Relaxed structures from a DFT study of an adatom of Hf on free-standing monolayer 1T-HfSe2

They can include metastable forms and reference structures, such as a clean host or a free molecule. Learned potentials proposed many of the starting structures, and made any amorphous part.

A slab (Hf37Se72, charge -2), relaxed in r2SCAN+rVV10:
109
Lattice="22.5286 0 0 -11.2643 19.5103 0 0 0 19" pbc="T T F"
Se 11.264 4.336 7.448
Se 5.621 1.078 7.478
Se 9.378 1.073 7.462
Se 13.151 1.072 7.456
Se 16.911 1.076 7.465
Se 0.004 4.306 7.543
Se 3.726 4.318 7.513
Se 7.496 4.334 7.465
Se 15.035 4.334 7.455
Se 18.809 4.318 7.503
Se -1.863 7.58 7.508
Se 1.87 7.578 7.512
Se 5.617 7.596 7.487
Se 9.382 7.601 7.463
Se 13.147 7.602 7.459
Se 16.915 7.598 7.479
Se 0.002 10.839 7.505
Se -3.755 10.854 7.508
Se 3.759 10.851 7.511
Se 7.511 10.874 7.51
Se 11.265 10.854 7.473
Se 15.02 10.877 7.507
Se -5.656 14.107 7.545
Se -1.889 14.086 7.51
Se 1.891 14.085 7.508
Se 5.659 14.104 7.541
Se -3.786 17.325 7.511
Se 0 17.323 7.481
Se 3.788 17.323 7.503
Se 7.555 17.321 7.549
Se 11.268 17.343 7.493
Se 1.842 1.057 7.558
Se 20.695 1.056 7.551
Se 9.392 14.137 7.553
Se 13.139 14.139 7.555
Se -7.551 17.324 7.559
Hf 11.267 0.001 9.01
Hf 5.615 3.235 9.04
Hf 9.382 3.248 9.001
Hf 13.152 3.248 8.994
Hf 16.919 3.233 9.026
Hf 7.513 6.504 9.016
Hf 11.267 6.513 8.998
Hf 15.02 6.504 9.007
Hf 18.776 6.485 9.048
Hf 9.395 9.783 9.036
Hf 13.137 9.784 9.033
Hf 11.265 13.028 9.038
Hf 1.895 16.268 9.05
Hf -7.524 19.502 9.042
Hf -3.778 19.503 9.038
Hf 3.783 19.502 9.027
Hf 7.529 19.5 9.03
Hf 1.87 3.189 9.109
Hf 20.664 3.188 9.101
Hf 0.001 6.472 9.083
Hf 3.756 6.485 9.058
Hf -1.883 9.752 9.059
Hf 1.885 9.752 9.061
Hf 5.65 9.765 9.056
Hf 16.882 9.766 9.051
Hf -3.781 13.023 9.084
Hf 0.001 13.014 9.059
Hf 3.783 13.023 9.082
Hf 7.56 13.047 9.104
Hf 14.97 13.048 9.106
Hf -5.691 16.282 9.108
Hf -1.892 16.268 9.054
Hf 5.694 16.283 9.099
Hf 9.493 16.318 9.191
Hf 13.038 16.318 9.196
Hf 11.266 19.389 9.192
Se 3.794 2.186 10.646
Se 7.524 2.174 10.584
Se 11.269 2.174 10.561
Se 15.011 2.174 10.573
Se 18.736 2.185 10.634
Se -1.887 5.418 10.628
Se 1.887 5.419 10.634
Se 5.649 5.423 10.594
Se 9.396 5.417 10.565
Se 13.14 5.416 10.559
Se 16.884 5.421 10.583
Se -3.76 8.667 10.603
Se 0.001 8.673 10.615
Se 3.762 8.669 10.609
Se 7.517 8.659 10.592
Se 11.267 8.659 10.58
Se 15.016 8.656 10.586
Se -5.636 11.914 10.631
Se -1.874 11.922 10.614
Se 1.877 11.923 10.615
Se 5.639 11.917 10.632
Se 9.392 11.882 10.641
Se 13.14 11.881 10.641
Se -3.748 15.183 10.633
Se 0.003 15.182 10.605
Se 3.753 15.184 10.628
Se -1.864 18.438 10.59
Se 1.872 18.438 10.585
Se -5.595 18.45 10.645
Se 5.6 18.451 10.634
Se -0.001 2.152 10.697
Se -7.522 15.182 10.7
Se 7.524 15.184 10.694
Se 11.264 14.958 10.805
Se -9.198 18.535 10.808
Se 9.198 18.535 10.8
Hf 11.262 17.343 11.552

A slab (Hf37Se72, charge -2, net moment 2 μB), relaxed in r2SCAN+rVV10:
109
Lattice="22.5286 0 0 -11.2643 19.5103 0 0 0 19" pbc="T T F"
Se 5.614 1.065 7.531
Se 9.389 1.069 7.512
Se 13.161 1.076 7.523
Se 20.665 1.078 7.472
Se -0.028 4.307 7.546
Se 3.772 4.335 7.48
Se 7.517 4.325 7.491
Se 11.276 4.329 7.497
Se 15.022 4.336 7.497
Se -1.875 7.565 7.543
Se 1.855 7.574 7.508
Se 5.636 7.584 7.477
Se 9.399 7.582 7.481
Se 13.157 7.585 7.499
Se 16.915 7.578 7.523
Se -3.746 10.837 7.53
Se -0.011 10.836 7.515
Se 3.745 10.846 7.488
Se 7.516 10.841 7.476
Se 11.28 10.842 7.492
Se 15.035 10.847 7.512
Se -5.631 14.106 7.54
Se -1.882 14.093 7.519
Se 1.875 14.103 7.516
Se 5.634 14.117 7.506
Se 9.398 14.081 7.48
Se 13.151 14.117 7.53
Se -3.766 17.336 7.536
Se 0.006 17.34 7.527
Se 3.774 17.354 7.54
Se 7.522 17.382 7.546
Se 1.839 1.063 7.566
Se 16.93 1.081 7.566
Se 18.797 4.311 7.569
Se -7.525 17.355 7.561
Se 11.266 17.388 7.569
Hf 1.905 3.259 9.016
Hf 16.861 3.274 9.049
Hf 3.751 6.504 9.043
Hf 7.516 6.5 9.037
Hf 5.635 9.755 9.026
Hf 9.396 9.753 9.035
Hf 7.51 13.011 9.043
Hf 9.396 16.231 9.016
Hf 3.713 0.016 9.117
Hf 11.269 0.004 9.077
Hf 15.042 0.012 9.103
Hf 18.849 0.048 9.13
Hf 5.637 3.24 9.057
Hf 9.393 3.247 9.055
Hf 13.14 3.25 9.072
Hf 20.648 3.158 9.14
Hf -0.006 6.466 9.101
Hf 11.275 6.5 9.051
Hf 15.024 6.51 9.073
Hf 18.775 6.48 9.103
Hf -1.884 9.743 9.088
Hf -5.631 9.752 9.08
Hf 1.872 9.752 9.055
Hf 13.151 9.755 9.057
Hf -7.506 13.012 9.089
Hf -3.76 13.009 9.089
Hf -0.006 13.011 9.074
Hf 3.758 13.014 9.054
Hf 11.279 13.011 9.06
Hf -5.65 16.269 9.118
Hf -1.882 16.262 9.089
Hf 1.881 16.269 9.083
Hf 5.658 16.281 9.099
Hf 13.111 16.285 9.115
Hf -3.757 19.506 9.086
Hf 22.424 0.062 9.197
Se 3.78 2.2 10.646
Se 7.515 2.178 10.625
Se 11.256 2.175 10.63
Se 1.917 5.441 10.627
Se 5.639 5.429 10.599
Se 9.383 5.425 10.605
Se 13.133 5.427 10.629
Se 0.011 8.668 10.633
Se 3.766 8.678 10.597
Se 7.509 8.673 10.589
Se 11.26 8.674 10.608
Se 15.01 8.676 10.631
Se -1.874 11.922 10.638
Se 1.884 11.92 10.618
Se 5.633 11.911 10.597
Se 9.384 11.914 10.601
Se 13.135 11.914 10.626
Se 7.511 15.131 10.625
Se 11.25 15.141 10.645
Se 0.004 15.174 10.64
Se 3.761 15.168 10.631
Se -1.877 18.432 10.646
Se 1.877 18.429 10.647
Se 14.995 2.184 10.65
Se -1.877 5.396 10.676
Se 16.873 5.432 10.651
Se -3.756 8.671 10.652
Se -5.635 11.922 10.651
Se -7.522 15.173 10.664
Se -3.755 15.176 10.651
Se -9.414 18.442 10.701
Se -5.637 18.442 10.661
Se 5.65 18.437 10.673
Se 0.193 2.313 10.787
Se 18.61 2.257 10.802
Se 9.352 18.194 10.788
Hf 20.688 1.068 11.528

A slab (Hf37Se72, charge -2), relaxed in HSE06:
109
Lattice="22.623 0 0 -11.3115 19.5921 0 0 0 19" pbc="T T F"
Se 11.312 4.354 7.444
Se 1.839 1.069 7.541
Se 5.638 1.078 7.469
Se 9.419 1.073 7.461
Se 13.205 1.073 7.463
Se 16.985 1.078 7.472
Se 20.783 1.069 7.542
Se 3.735 4.345 7.514
Se 18.888 4.345 7.517
Se 7.524 4.355 7.461
Se 15.1 4.355 7.463
Se -1.872 7.619 7.546
Se 1.871 7.619 7.545
Se 5.632 7.633 7.501
Se 9.417 7.634 7.461
Se 13.207 7.634 7.462
Se 16.991 7.633 7.503
Se -3.764 10.897 7.546
Se 3.764 10.897 7.545
Se 7.531 10.92 7.515
Se 11.312 10.905 7.47
Se 15.092 10.92 7.516
Se -1.892 14.138 7.546
Se 1.892 14.138 7.546
Se 9.42 14.199 7.542
Se 13.203 14.199 7.542
Se -7.581 17.385 7.541
Se -3.796 17.388 7.515
Se 0 17.388 7.502
Se 3.796 17.389 7.516
Se 7.58 17.385 7.542
Se 11.311 17.415 7.487
Se 0 4.337 7.557
Se 0 10.885 7.554
Se -5.671 14.158 7.556
Se 5.671 14.159 7.557
Hf 11.312 -0.001 9.018
Hf 5.629 3.239 9.028
Hf 16.994 3.239 9.03
Hf 9.417 3.26 8.994
Hf 13.207 3.26 8.995
Hf 7.54 6.531 9.017
Hf 11.312 6.542 8.994
Hf 15.083 6.532 9.018
Hf 9.436 9.833 9.029
Hf 13.187 9.833 9.029
Hf 11.311 13.12 9.023
Hf -7.591 19.563 9.021
Hf -3.807 19.582 9.028
Hf 3.807 19.582 9.03
Hf 7.592 19.563 9.024
Hf 1.873 3.193 9.106
Hf 20.75 3.194 9.108
Hf 0 6.497 9.116
Hf 3.769 6.51 9.077
Hf 18.854 6.51 9.079
Hf -1.892 9.792 9.108
Hf 1.892 9.792 9.107
Hf 5.673 9.808 9.078
Hf 16.95 9.808 9.079
Hf -3.8 13.078 9.117
Hf 0 13.069 9.108
Hf 3.8 13.078 9.117
Hf 7.597 13.108 9.107
Hf 15.026 13.108 9.107
Hf -1.904 16.336 9.078
Hf 1.904 16.336 9.079
Hf -5.724 16.352 9.106
Hf 5.724 16.352 9.108
Hf 9.544 16.394 9.201
Hf 13.079 16.395 9.201
Hf 11.312 19.456 9.201
Se 3.807 2.186 10.632
Se 7.55 2.182 10.574
Se 11.311 2.187 10.56
Se 15.073 2.182 10.576
Se 18.816 2.185 10.635
Se 5.677 5.436 10.595
Se 9.435 5.437 10.56
Se 13.188 5.437 10.561
Se 16.946 5.436 10.597
Se -3.785 8.699 10.64
Se 3.785 8.699 10.638
Se 7.557 8.692 10.596
Se 11.311 8.698 10.575
Se 15.066 8.693 10.597
Se 9.437 11.937 10.634
Se 13.186 11.937 10.634
Se 0 15.255 10.639
Se -5.63 18.531 10.633
Se -1.881 18.525 10.596
Se 1.88 18.525 10.597
Se 5.63 18.531 10.635
Se 0.001 2.158 10.701
Se -1.897 5.43 10.652
Se 1.898 5.43 10.65
Se 0 8.704 10.66
Se -5.672 11.968 10.652
Se -1.888 11.975 10.66
Se 1.888 11.975 10.66
Se 5.672 11.968 10.651
Se -7.558 15.248 10.701
Se 7.558 15.248 10.702
Se -3.775 15.255 10.651
Se 3.775 15.255 10.652
Se 11.312 15.027 10.798
Se -9.243 18.61 10.797
Se 9.244 18.609 10.798
Hf 11.312 17.415 11.556

A slab (Hf37Se72, charge +2), relaxed in HSE06:
109
Lattice="22.623 0 0 -11.3115 19.5921 0 0 0 19" pbc="T T F"
Se 20.738 1.084 7.41
Se 5.634 1.092 7.544
Se 9.422 1.093 7.523
Se 13.211 1.095 7.539
Se 3.824 4.383 7.505
Se 7.545 4.361 7.537
Se 11.303 4.362 7.538
Se 15.023 4.387 7.504
Se -1.889 7.584 7.538
Se 1.881 7.6 7.539
Se 5.665 7.62 7.537
Se 13.184 7.622 7.544
Se 16.966 7.602 7.545
Se -3.772 10.875 7.514
Se -0.008 10.874 7.509
Se 3.775 10.879 7.523
Se 7.545 10.874 7.542
Se 11.307 10.876 7.548
Se 15.072 10.881 7.534
Se -1.891 14.148 7.502
Se 9.427 14.085 7.517
Se -5.668 14.157 7.518
Se 1.889 14.156 7.507
Se 5.671 14.158 7.542
Se -7.577 17.43 7.546
Se -3.787 17.414 7.513
Se 0.006 17.415 7.507
Se 3.801 17.431 7.535
Se 1.833 1.119 7.605
Se 17.017 1.121 7.601
Se 0.006 4.294 7.597
Se 18.844 4.294 7.599
Se 9.425 7.62 7.553
Se 13.179 14.159 7.554
Se 7.596 17.436 7.605
Se 11.255 17.437 7.612
Hf 18.9 0.026 9.047
Hf 20.737 3.21 9.038
Hf 2.058 3.362 9.032
Hf 16.787 3.365 9.029
Hf 9.425 16.127 9.044
Hf 22.563 0.032 9.056
Hf 5.723 3.259 9.114
Hf 9.424 3.261 9.091
Hf 13.125 3.259 9.114
Hf -3.768 6.545 9.113
Hf -0.007 6.543 9.112
Hf 7.55 6.536 9.12
Hf 11.297 6.536 9.124
Hf 3.799 6.591 9.112
Hf 15.049 6.592 9.119
Hf -5.649 9.808 9.074
Hf -1.887 9.801 9.075
Hf 1.873 9.807 9.064
Hf 5.651 9.796 9.092
Hf 9.424 9.781 9.127
Hf 13.196 9.797 9.103
Hf 7.501 13.003 9.121
Hf 11.347 13.003 9.128
Hf -7.529 13.066 9.078
Hf -3.769 13.063 9.066
Hf -0.007 13.063 9.06
Hf 3.753 13.063 9.065
Hf -9.417 16.326 9.125
Hf -5.655 16.324 9.084
Hf -1.888 16.321 9.061
Hf 1.879 16.323 9.071
Hf 5.64 16.321 9.113
Hf -7.54 19.579 9.119
Hf -3.771 19.576 9.068
Hf -0.009 19.576 9.064
Hf 3.759 19.578 9.11
Se -1.886 5.387 10.644
Se -3.768 8.707 10.649
Se -0.004 8.709 10.645
Se -5.649 11.975 10.635
Se -1.885 11.973 10.625
Se 1.876 11.975 10.625
Se -3.769 15.238 10.629
Se -0.002 15.237 10.622
Se 3.762 15.238 10.645
Se -1.886 18.496 10.626
Se 1.882 18.499 10.643
Se 5.696 18.528 10.646
Se 3.782 2.195 10.656
Se 7.55 2.158 10.661
Se 11.297 2.156 10.66
Se 15.068 2.191 10.651
Se 1.904 5.446 10.651
Se 5.658 5.444 10.658
Se 9.423 5.429 10.667
Se 13.189 5.441 10.661
Se 16.946 5.442 10.653
Se 3.757 8.725 10.659
Se 7.528 8.709 10.669
Se 11.316 8.708 10.674
Se 15.091 8.723 10.668
Se 5.629 11.969 10.663
Se 9.421 11.963 10.669
Se 13.216 11.97 10.673
Se -7.538 15.239 10.657
Se 7.541 15.216 10.659
Se 11.302 15.217 10.666
Se -9.474 18.531 10.656
Se -5.656 18.501 10.651
Se 0.148 2.268 10.844
Se 18.704 2.26 10.838
Se 9.419 18.323 10.853
Hf 20.739 1.085 11.59

A slab (Hf37Se72, charge +1, net moment 1 μB), relaxed in HSE06:
109
Lattice="22.623 0 0 -11.3115 19.5921 0 0 0 19" pbc="T T F"
Se 11.334 17.417 7.443
Se 5.696 1.107 7.461
Se 9.443 1.091 7.483
Se 13.21 1.095 7.508
Se 16.949 1.116 7.509
Se -0.002 4.325 7.537
Se 3.754 4.342 7.496
Se 7.557 4.36 7.474
Se 11.33 4.357 7.504
Se 15.095 4.356 7.528
Se -1.883 7.613 7.522
Se 1.869 7.61 7.499
Se 5.652 7.619 7.477
Se 9.441 7.616 7.49
Se 13.211 7.62 7.52
Se 16.972 7.624 7.536
Se 11.33 10.841 7.488
Se -3.779 10.899 7.529
Se -0.013 10.883 7.503
Se 3.764 10.886 7.483
Se 7.551 10.892 7.493
Se -1.908 14.145 7.512
Se 1.879 14.149 7.491
Se 5.672 14.161 7.503
Se 9.472 14.162 7.548
Se -3.794 17.405 7.514
Se -0.004 17.412 7.495
Se 3.783 17.424 7.51
Se 1.867 1.048 7.555
Se 20.753 1.041 7.6
Se 18.863 4.339 7.552
Se 15.077 10.907 7.552
Se -5.689 14.168 7.552
Se 13.168 14.198 7.602
Se -7.595 17.415 7.574
Se 7.574 17.453 7.562
Hf 3.868 0.049 8.985
Hf 11.307 -0.002 9.047
Hf 18.742 0.095 9.043
Hf 5.672 3.296 9.041
Hf 9.433 3.268 9.05
Hf 3.763 6.525 9.039
Hf 7.539 6.527 9.029
Hf 1.877 9.794 9.05
Hf 5.642 9.785 9.031
Hf 11.347 12.917 9.012
Hf 3.76 13.056 9.04
Hf 1.869 16.319 9.044
Hf 9.425 16.323 8.989
Hf 1.892 3.244 9.092
Hf -1.857 3.254 9.11
Hf 13.191 3.268 9.084
Hf 16.953 3.314 9.111
Hf -3.753 6.537 9.079
Hf 0.005 6.524 9.083
Hf 11.311 6.52 9.073
Hf 15.089 6.534 9.084
Hf -5.646 9.814 9.083
Hf -1.888 9.8 9.077
Hf 9.402 9.757 9.069
Hf 13.231 9.755 9.098
Hf 7.524 13.037 9.074
Hf -7.554 13.097 9.118
Hf -3.784 13.076 9.099
Hf -0.011 13.06 9.058
Hf -5.692 16.347 9.105
Hf -1.902 16.322 9.057
Hf 5.632 16.316 9.08
Hf 11.327 19.49 9.115
Hf -3.736 19.589 9.05
Hf 3.727 19.587 9.092
Hf 13.085 16.403 9.176
Se 3.821 2.202 10.609
Se 7.551 2.186 10.596
Se 11.305 2.171 10.617
Se 15.073 2.176 10.642
Se -1.877 5.44 10.65
Se 1.9 5.443 10.626
Se 9.417 5.442 10.608
Se 13.196 5.443 10.635
Se 5.663 5.456 10.599
Se -3.766 8.711 10.64
Se 0.008 8.71 10.625
Se 3.774 8.709 10.598
Se 7.523 8.698 10.606
Se 11.304 8.697 10.626
Se 9.418 11.939 10.607
Se -1.881 11.978 10.632
Se 1.889 11.974 10.606
Se 5.648 11.968 10.608
Se 0.002 15.24 10.611
Se 3.766 15.229 10.615
Se 7.565 15.249 10.606
Se -3.771 15.255 10.641
Se -5.623 18.542 10.624
Se -1.875 18.506 10.615
Se 1.872 18.491 10.625
Se 5.641 18.505 10.629
Se 0.014 2.142 10.663
Se 18.845 2.168 10.665
Se 16.974 5.454 10.661
Se 15.091 8.705 10.657
Se -5.663 11.98 10.658
Se 13.174 11.959 10.659
Se -7.575 15.271 10.689
Se 11.221 15.051 10.797
Se 9.305 18.516 10.804
Se -9.197 18.685 10.81
Hf 11.413 17.411 11.557

A slab (Hf37Se72, charge +1, net moment 1 μB), relaxed in HSE06:
109
Lattice="22.623 0 0 -11.3115 19.5921 0 0 0 19" pbc="T T F"
Se 9.427 7.619 7.647
Se 5.639 1.074 7.727
Se 9.427 1.077 7.68
Se 13.215 1.074 7.728
Se 7.534 4.346 7.665
Se 11.319 4.346 7.665
Se 3.762 4.361 7.72
Se 15.091 4.361 7.72
Se 1.862 7.619 7.732
Se 5.647 7.623 7.667
Se 13.206 7.623 7.667
Se 16.991 7.619 7.733
Se -3.765 10.886 7.711
Se -0.006 10.885 7.71
Se 3.759 10.891 7.685
Se 7.538 10.892 7.672
Se 11.315 10.892 7.672
Se 15.094 10.891 7.685
Se 9.426 14.148 7.723
Se -5.655 14.156 7.708
Se -1.885 14.152 7.694
Se 1.884 14.156 7.708
Se 5.651 14.161 7.732
Se 13.202 14.161 7.732
Se -3.774 17.417 7.707
Se 0.004 17.417 7.707
Se -1.885 7.61 7.79
Se -7.554 17.427 7.79
Se 3.784 17.427 7.79
Se 1.873 1.068 7.871
Se 16.981 1.066 7.871
Se -0.032 4.376 7.866
Se 18.885 4.376 7.865
Se 7.528 17.411 7.868
Se 11.324 17.412 7.869
Se 20.738 1.082 8.588
Hf 9.427 3.281 9.224
Hf 7.548 6.531 9.209
Hf 11.305 6.531 9.209
Hf 5.663 9.781 9.23
Hf 9.427 9.78 9.216
Hf 13.19 9.781 9.23
Hf 7.57 0.009 9.265
Hf 11.284 0.009 9.265
Hf 1.936 3.323 9.331
Hf 5.677 3.281 9.267
Hf 13.178 3.281 9.267
Hf 16.918 3.322 9.33
Hf 3.789 6.55 9.265
Hf 15.064 6.549 9.266
Hf -5.667 9.817 9.266
Hf -1.885 9.821 9.283
Hf 1.897 9.816 9.265
Hf -7.525 13.034 9.264
Hf 3.755 13.033 9.263
Hf 7.53 13.014 9.276
Hf 11.323 13.014 9.277
Hf -3.763 13.065 9.256
Hf -0.007 13.065 9.256
Hf 9.426 16.202 9.348
Hf -5.63 16.317 9.273
Hf -1.885 16.323 9.253
Hf 1.86 16.317 9.273
Hf 3.87 0.01 9.365
Hf 14.985 0.011 9.366
Hf -3.807 6.607 9.36
Hf 0.036 6.607 9.36
Hf -9.367 16.242 9.355
Hf 5.597 16.242 9.355
Hf -11.053 19.423 9.499
Hf 7.285 19.421 9.501
Hf -1.885 3.548 9.56
Se 7.571 2.187 10.806
Se 11.283 2.187 10.806
Se 5.685 5.461 10.804
Se 9.427 5.452 10.776
Se 13.168 5.461 10.804
Se 3.79 8.732 10.811
Se 7.547 8.699 10.779
Se 11.305 8.699 10.779
Se 15.063 8.732 10.811
Se 5.644 11.944 10.814
Se 9.426 11.93 10.812
Se 13.209 11.944 10.815
Se -5.648 11.98 10.829
Se -1.885 11.998 10.831
Se 1.877 11.979 10.829
Se -3.753 15.233 10.827
Se -0.017 15.233 10.827
Se -1.885 18.499 10.827
Se 3.859 2.206 10.878
Se 14.994 2.206 10.878
Se 1.954 5.513 10.887
Se 16.899 5.513 10.887
Se -3.785 8.778 10.873
Se 0.014 8.778 10.873
Se 7.515 15.146 10.885
Se 11.338 15.147 10.884
Se -7.487 15.193 10.87
Se 3.717 15.193 10.87
Se -5.591 18.484 10.871
Se 1.822 18.484 10.871
Se -9.277 18.41 11.041
Se 5.508 18.409 11.042
Se 0.27 2.352 11.126
Se 18.584 2.352 11.125
Se -1.885 5.634 11.061
Se 9.426 18.191 11.134
Hf 20.738 1.091 11.353

A slab (Hf37Se72, net moment 2 μB), relaxed in HSE06:
109
Lattice="22.623 0 0 -11.3115 19.5921 0 0 0 19" pbc="T T F"
Se 5.63 1.073 7.517
Se 9.424 1.072 7.497
Se 13.217 1.074 7.517
Se 20.732 1.084 7.456
Se 7.537 4.347 7.478
Se 11.312 4.347 7.479
Se 3.781 4.359 7.479
Se 15.068 4.358 7.482
Se -1.889 7.591 7.535
Se 1.862 7.605 7.512
Se 5.649 7.62 7.478
Se 9.425 7.62 7.474
Se 13.199 7.62 7.48
Se 16.985 7.605 7.513
Se -3.764 10.88 7.514
Se -0.013 10.88 7.513
Se 3.757 10.893 7.497
Se 7.536 10.89 7.484
Se 11.312 10.89 7.485
Se 15.09 10.892 7.499
Se -1.888 14.15 7.516
Se 9.424 14.136 7.493
Se -5.659 14.161 7.52
Se 1.882 14.161 7.519
Se 5.656 14.175 7.523
Se 13.192 14.175 7.524
Se -7.569 17.426 7.547
Se -3.783 17.406 7.519
Se 0.007 17.406 7.519
Se 3.792 17.426 7.546
Se 1.832 1.079 7.574
Se 17.013 1.08 7.574
Se -0.033 4.31 7.57
Se 18.878 4.311 7.569
Se 7.559 17.458 7.581
Se 11.288 17.457 7.58
Hf 1.941 3.297 9.011
Hf 9.425 3.261 9.032
Hf 16.912 3.295 9.015
Hf 7.54 6.53 9.032
Hf 11.308 6.53 9.034
Hf 5.651 9.797 9.033
Hf 9.424 9.793 9.038
Hf 13.197 9.796 9.036
Hf 9.425 16.261 9.026
Hf 3.737 0.007 9.105
Hf 15.111 0.007 9.105
Hf 5.672 3.257 9.054
Hf 13.179 3.257 9.056
Hf -0.011 6.497 9.096
Hf 3.771 6.549 9.052
Hf 15.077 6.547 9.054
Hf 18.858 6.499 9.097
Hf -5.651 9.791 9.057
Hf -1.888 9.78 9.082
Hf 1.875 9.791 9.055
Hf 7.524 13.049 9.064
Hf 11.324 13.048 9.066
Hf -7.543 13.068 9.064
Hf -3.774 13.06 9.074
Hf -0.002 13.06 9.073
Hf 3.768 13.069 9.063
Hf -5.671 16.332 9.091
Hf -1.888 16.326 9.075
Hf 1.895 16.333 9.091
Hf 5.677 16.349 9.11
Hf 13.172 16.347 9.111
Hf -3.78 19.586 9.06
Hf 0.005 19.587 9.061
Hf 18.95 0.057 9.16
Hf 22.519 0.056 9.159
Hf 20.733 3.147 9.154
Se 3.795 2.202 10.63
Se 7.549 2.181 10.61
Se 11.297 2.181 10.611
Se 15.051 2.2 10.631
Se 5.664 5.448 10.596
Se 9.423 5.442 10.589
Se 13.183 5.447 10.599
Se 1.917 5.453 10.626
Se 16.931 5.454 10.628
Se -3.779 8.703 10.633
Se 0.004 8.703 10.632
Se 3.776 8.712 10.608
Se 7.538 8.704 10.591
Se 11.308 8.704 10.592
Se 15.071 8.713 10.61
Se -5.662 11.967 10.621
Se -1.888 11.969 10.629
Se 1.886 11.966 10.62
Se 5.649 11.957 10.615
Se 9.423 11.956 10.607
Se 13.197 11.958 10.617
Se -7.548 15.232 10.644
Se -3.773 15.236 10.633
Se -0.003 15.236 10.633
Se 3.772 15.231 10.642
Se 7.544 15.201 10.64
Se 11.302 15.201 10.641
Se -5.657 18.511 10.64
Se -1.888 18.509 10.622
Se 1.88 18.51 10.64
Se -1.888 5.414 10.67
Se -9.454 18.519 10.68
Se 5.676 18.518 10.681
Se 0.192 2.29 10.808
Se 18.658 2.289 10.812
Se 9.423 18.282 10.817
Hf 20.738 1.092 11.544

A slab (Hf37Se72, charge +2, net moment 2 μB), relaxed in rev-vdW-DF2:
109
Lattice="22.4991 0 0 -11.2495 19.4848 0 0 0 19" pbc="T T F"
Se -1.874 14.07 7.65
Se 5.619 1.09 7.731
Se 9.376 1.089 7.682
Se 13.133 1.09 7.732
Se 3.78 4.345 7.735
Se 7.501 4.332 7.698
Se 11.251 4.332 7.698
Se 14.972 4.344 7.736
Se 1.882 7.564 7.731
Se 5.63 7.573 7.698
Se 9.376 7.575 7.694
Se 13.122 7.573 7.699
Se 16.87 7.564 7.732
Se -3.757 10.813 7.676
Se 0.009 10.814 7.675
Se 3.758 10.819 7.682
Se 7.505 10.821 7.698
Se 11.247 10.821 7.698
Se 14.993 10.819 7.682
Se 9.376 14.037 7.736
Se -5.636 14.068 7.676
Se 1.888 14.068 7.676
Se 5.638 14.071 7.732
Se 13.114 14.071 7.732
Se -3.753 17.329 7.676
Se 0.005 17.329 7.676
Se -1.874 7.549 7.766
Se -7.521 17.331 7.766
Se 3.774 17.331 7.767
Se 1.881 1.089 7.863
Se 16.87 1.09 7.863
Se 0.012 4.327 7.862
Se 18.74 4.327 7.863
Se 7.506 17.309 7.863
Se 11.245 17.308 7.862
Se 20.625 1.08 8.622
Hf -1.874 9.777 9.249
Hf -3.74 12.993 9.229
Hf -0.008 12.993 9.229
Hf -5.592 16.217 9.249
Hf -1.874 16.225 9.229
Hf 1.844 16.217 9.249
Hf 7.54 0 9.267
Hf 11.212 0 9.268
Hf 5.692 3.266 9.325
Hf 9.376 3.267 9.28
Hf 13.059 3.266 9.325
Hf 3.803 6.54 9.325
Hf 7.518 6.503 9.279
Hf 11.234 6.503 9.28
Hf 14.949 6.539 9.326
Hf 5.645 9.729 9.28
Hf 9.376 9.72 9.28
Hf 13.107 9.729 9.28
Hf 1.897 9.773 9.267
Hf 16.855 9.772 9.268
Hf 7.486 12.92 9.325
Hf 11.266 12.92 9.325
Hf 3.734 12.953 9.268
Hf 15.018 12.953 9.268
Hf 2.039 3.339 9.374
Hf 16.713 3.339 9.375
Hf -3.809 6.61 9.364
Hf 0.061 6.61 9.363
Hf 9.376 16.048 9.374
Hf -9.302 16.125 9.364
Hf 5.554 16.125 9.364
Hf -7.367 19.476 9.363
Hf 3.62 19.476 9.364
Hf -1.873 3.617 9.453
Hf -10.926 19.296 9.453
Hf 7.179 19.297 9.454
Se -5.603 11.917 10.846
Se -1.874 11.927 10.824
Se 1.856 11.917 10.846
Se -3.729 15.141 10.824
Se -0.018 15.141 10.824
Se -1.874 18.376 10.846
Se 7.534 2.147 10.87
Se 11.218 2.147 10.871
Se 3.841 2.174 10.934
Se 14.911 2.174 10.935
Se 5.657 5.428 10.883
Se 9.376 5.411 10.863
Se 13.094 5.428 10.884
Se 1.931 5.482 10.934
Se 16.821 5.482 10.934
Se -3.749 8.736 10.891
Se 0.002 8.736 10.891
Se 3.753 8.694 10.87
Se 7.501 8.657 10.863
Se 11.25 8.657 10.863
Se 14.998 8.694 10.871
Se 5.596 11.885 10.871
Se 9.376 11.869 10.883
Se 13.156 11.885 10.871
Se -7.431 15.113 10.891
Se 3.683 15.113 10.891
Se 7.466 15.07 10.934
Se 11.285 15.07 10.934
Se -5.556 18.362 10.891
Se 1.808 18.361 10.891
Se -1.873 5.588 11.058
Se -9.219 18.311 11.058
Se 5.472 18.311 11.058
Se 0.268 2.317 11.161
Se 18.483 2.317 11.161
Se 9.376 18.092 11.161
Hf 20.625 1.081 11.35
